Relaxed crystal structures

Cs2Au2SnS4 (Fddd), relaxed in PBE:
{"group": "Fddd", "origin": 2, "cell": {"a": 6.233, "b": 14.821, "c": 25.947}, "sites": [["Cs", "16g", 0.125, 0.125, 0.3032], ["Au", "16g", 0.125, 0.125, 0.564], ["Sn", "8a", 0.125, 0.125, 0.125], ["S", "32h", 0.0852, 0.2766, 0.432]]}

BaAu2SnS4 (C2221), relaxed in PBE:
{"group": "C222_1", "cell": {"a": 6.712, "b": 11.323, "c": 11.302}, "sites": [["Ba", "4b", 0, 0.276, 0.25], ["Sn", "4a", 0.9916, 0, 0], ["Au", "8c", 0.4909, 0.0926, 0.0952], ["S", "8c", 0.2083, 0.1756, 1.0069], ["S", "8c", 0.7798, 0.0132, 0.1779]]}

K2Sn2S5 (C2/c), relaxed in PBE:
{"group": "C2/c", "cell": {"a": 11.262, "b": 8.019, "c": 11.715, "beta": 108.08}, "sites": [["K", "8f", 0.2822, 0.8331, 0.184], ["Sn", "8f", 0.9056, 0.8454, 0.0574], ["S", "8f", 0.0152, 0.1324, 0.1164], ["S", "8f", 0.8042, 0.554, -0.0364], ["S", "4e", 0, 0.6878, 0.25]]}

KScSnS4 (P21/m), relaxed in PBE:
{"group": "P2_1/m", "cell": {"a": 6.503, "b": 7.477, "c": 8.067, "beta": 105.41}, "sites": [["K", "2e", 0.1712, 0.25, 0.5042], ["Sc", "2e", -0.0015, 0.25, -0.0058], ["Sn", "2b", 0.5, 0, 0], ["S", "2e", 0.3961, 0.25, 0.1853], ["S", "2e", 0.3992, 0.75, 0.1883], ["S", "4f", 0.8952, 0.0019, 0.1856]]}

CsScSn2S6 (P-31m), relaxed in PBE:
{"group": "P-31m", "cell": {"a": 6.466, "c": 8.726}, "sites": [["Cs", "1b", 0, 0, 0.5], ["Sc", "1a", 0, 0, 0], ["Sn", "2c", "1/3", "2/3", 0], ["S", "6k", 0.3378, 0, 0.1668]]}

CsRhSn2S6 (P-31m), relaxed in PBE:
{"group": "P-31m", "cell": {"a": 6.391, "c": 8.685}, "sites": [["Cs", "1b", 0, 0, 0.5], ["Rh", "1a", 0, 0, 0], ["Sn", "2c", "1/3", "2/3", 0], ["S", "6k", 0.308, 0, 0.1568]]}

CsSn2IrS6 (P-31m), relaxed in PBE:
{"group": "P-31m", "cell": {"a": 6.431, "c": 8.669}, "sites": [["Cs", "1b", 0, 0, 0.5], ["Ir", "1a", 0, 0, 0], ["Sn", "2c", "1/3", "2/3", 0], ["S", "6k", 0.3059, 0, 0.1559]]}

KSn2IrS6 (P63/mcm), no spin, relaxed in PBE:
{"group": "P6_3/mcm", "cell": {"a": 6.427, "c": 15.865}, "sites": [["K", "2a", 0, 0, 0.25], ["Ir", "2b", 0, 0, 0], ["Sn", "4d", "1/3", "2/3", 0], ["S", "12k", 0.3059, 0, 0.0852]]}

TlSn2IrS6 (P63/mcm), relaxed in PBE:
{"group": "P6_3/mcm", "cell": {"a": 6.434, "c": 15.875}, "sites": [["Tl", "2a", 0, 0, 0.25], ["Ir", "2b", 0, 0, 0], ["Sn", "4d", "1/3", "2/3", 0], ["S", "12k", 0.3052, 0, 0.0851]]}

CsCoSn2S6 (P-31m), relaxed in PBE:
{"group": "P-31m", "cell": {"a": 6.291, "c": 8.766}, "sites": [["Cs", "1b", 0, 0, 0.5], ["Co", "1a", 0, 0, 0], ["Sn", "2c", "1/3", "2/3", 0], ["S", "6k", 0.2973, 0, 0.1533]]}

Na2SnS3 (C2/m), relaxed in PBE:
{"group": "C2/m", "cell": {"a": 6.728, "b": 11.666, "c": 7.08, "beta": 108.66}, "sites": [["Sn", "4g", 0, 0.1679, 0], ["Na", "2b", 0, 0.5, 0], ["Na", "2c", 0, 0, 0.5], ["Na", "4h", 0, 0.3406, 0.5], ["S", "4i", 0.2105, 0, 0.2204], ["S", "8j", 0.2569, 0.3179, 0.2207]]}
